Relaxed surfaces of CsZr9N6Bi6 (P31m)

Miller indices refer to the conventional cell with roughly a = 5.7 Å, c = 17.3 Å. A slab's termination, or an adsorbate's site, needn't be the most stable one. Unless it was free, the lattice is the bulk crystal's, which may come from another functional.

A (0001) slab (12 Bi, 2 Cs, 12 N and 18 Zr atoms), relaxed in r2SCAN with the first 30 atoms held:
44
Lattice="5.7642 0 0 0 9.984 0 0 0 33.3486" pbc="T T F"
Zr 0 0 14.106
Zr 2.882 1.664 14.104
Zr 0 3.328 14.104
Zr 2.882 4.992 14.106
Zr 0 6.656 14.104
Zr 2.882 8.32 14.104
N 3.843 0 15.365
N 0.96 1.664 15.365
N 3.843 3.328 15.365
N 0.961 4.992 15.365
N 3.843 6.656 15.365
N 0.96 8.32 15.365
Zr 1.921 0 16.665
Zr 4.804 1.664 16.665
Zr 1.921 3.328 16.665
Zr 4.803 4.992 16.665
Zr 1.921 6.656 16.665
Zr 4.804 8.32 16.665
N 0 0 17.964
N 2.882 1.664 17.966
N 0 3.328 17.966
N 2.882 4.992 17.964
N 0 6.656 17.966
N 2.882 8.32 17.966
Zr 3.844 0 19.224
Zr 0.96 1.663 19.224
Zr 3.842 3.329 19.224
Zr 0.962 4.992 19.224
Zr 3.842 6.655 19.224
Zr 0.96 8.321 19.224
Cs 5.763 0 8.429
Bi 1.957 0 11.637
Bi 4.81 1.69 11.639
Bi 1.926 3.337 11.593
Bi 4.811 4.992 11.592
Bi 1.926 6.647 11.593
Bi 4.81 8.293 11.639
Bi 1.909 0 21.738
Bi 4.784 1.658 21.737
Bi 1.906 3.299 21.69
Bi 4.821 4.992 21.692
Bi 1.906 6.685 21.69
Bi 4.784 8.326 21.737
Cs 2.859 4.992 24.911

A (11-22) slab (24 Bi, 4 Cs, 24 N and 36 Zr atoms), relaxed in r2SCAN with the first 31 atoms held:
88
Lattice="9.984 0 0 0 17.9209 0 0 0 26.8002" pbc="T T F"
N 0 8.038 11.541
N 3.328 8.038 11.54
N 6.656 8.038 11.54
Zr 1.664 9.578 12.032
Zr 4.992 9.578 12.032
Zr 8.32 9.578 12.032
N 0 11.117 12.524
N 3.328 11.119 12.523
N 6.656 11.119 12.523
Cs 4.992 0.936 12.939
Zr 1.663 12.62 13.028
Zr 4.992 12.62 13.029
Zr 8.321 12.62 13.028
Bi 3.317 15.275 13.134
Bi 6.667 15.275 13.134
Bi 0 15.282 13.152
Bi 1.674 4.804 13.648
Bi 8.31 4.804 13.648
Bi 4.992 4.809 13.664
Zr 0 7.464 13.765
Zr 3.328 7.463 13.765
Zr 6.656 7.463 13.765
N 1.664 8.965 14.269
N 4.992 8.965 14.27
N 8.32 8.965 14.269
Zr 0 10.505 14.761
Zr 3.328 10.505 14.761
Zr 6.656 10.505 14.761
N 1.664 12.046 15.252
N 4.992 12.044 15.253
N 8.32 12.046 15.252
Bi 1.722 5.083 5.775
Bi 8.262 5.083 5.775
Bi 4.992 4.846 5.885
Cs 0 1.75 7.078
Zr 0 6.051 8.137
Zr 3.326 5.969 8.218
Zr 6.658 5.969 8.218
N 1.665 7.294 8.86
N 4.992 7.276 8.854
N 8.319 7.294 8.86
Zr 0 8.732 9.485
Zr 3.329 8.717 9.479
Zr 6.655 8.717 9.479
N 1.666 10.255 9.846
N 4.992 10.255 9.838
N 8.317 10.255 9.846
Bi 1.662 14.195 10.072
Bi 4.992 14.209 10.099
Bi 8.321 14.195 10.072
Bi 0 4.002 10.277
Bi 3.324 3.947 10.392
Bi 6.66 3.947 10.392
Zr 0 11.665 10.358
Zr 3.329 11.663 10.357
Zr 6.655 11.663 10.357
Zr 1.662 6.552 11.062
Zr 4.992 6.552 11.067
Zr 8.322 6.552 11.062
Zr 0 13.529 15.736
Zr 3.329 13.534 15.736
Zr 6.655 13.534 15.736
Cs 0 1.869 15.815
Zr 1.666 8.418 16.436
Zr 4.992 8.41 16.434
Zr 8.318 8.418 16.436
Bi 1.675 16.118 16.442
Bi 8.309 16.118 16.442
Bi 4.992 16.104 16.527
Bi 0 5.9 16.735
Bi 3.327 5.884 16.725
Bi 6.657 5.884 16.725
N 3.327 9.824 16.947
N 6.657 9.824 16.947
N 0 9.825 16.952
Zr 4.992 11.347 17.306
Zr 1.664 11.359 17.312
Zr 8.32 11.359 17.312
N 3.33 12.784 17.932
N 6.653 12.784 17.932
N 0 12.794 17.952
Zr 1.664 14.088 18.606
Zr 8.32 14.088 18.606
Zr 4.992 14.036 18.655
Cs 4.992 0.274 19.905
Bi 0 15.22 20.926
Bi 3.273 14.885 21.069
Bi 6.711 14.885 21.069

A (0001) slab (6 Bi, 1 Cs, 6 N and 9 Zr atoms), relaxed in r2SCAN with the first 9 atoms held:
22
Lattice="5.7642 0 0 -2.8821 4.992 0 0 0 29.9143" pbc="T T F"
Zr 1.921 0 13.23
Zr -0.961 1.664 13.23
Zr 1.921 3.328 13.23
N 0 0 14.529
N 2.882 1.664 14.531
N 0 3.328 14.531
Zr 3.844 0 15.79
Zr 0.96 1.663 15.79
Zr -1.922 3.329 15.79
Bi 1.922 0 8.164
Bi -0.961 1.664 8.164
Bi 1.921 3.328 8.164
Zr 0 0 10.67
Zr 2.882 1.664 10.67
Zr 0 3.328 10.67
N 3.842 0 11.926
N 0.961 1.664 11.926
N -1.921 3.328 11.926
Bi 1.938 0 18.275
Bi -0.969 1.678 18.275
Bi 1.913 3.314 18.275
Cs 0 0 21.632
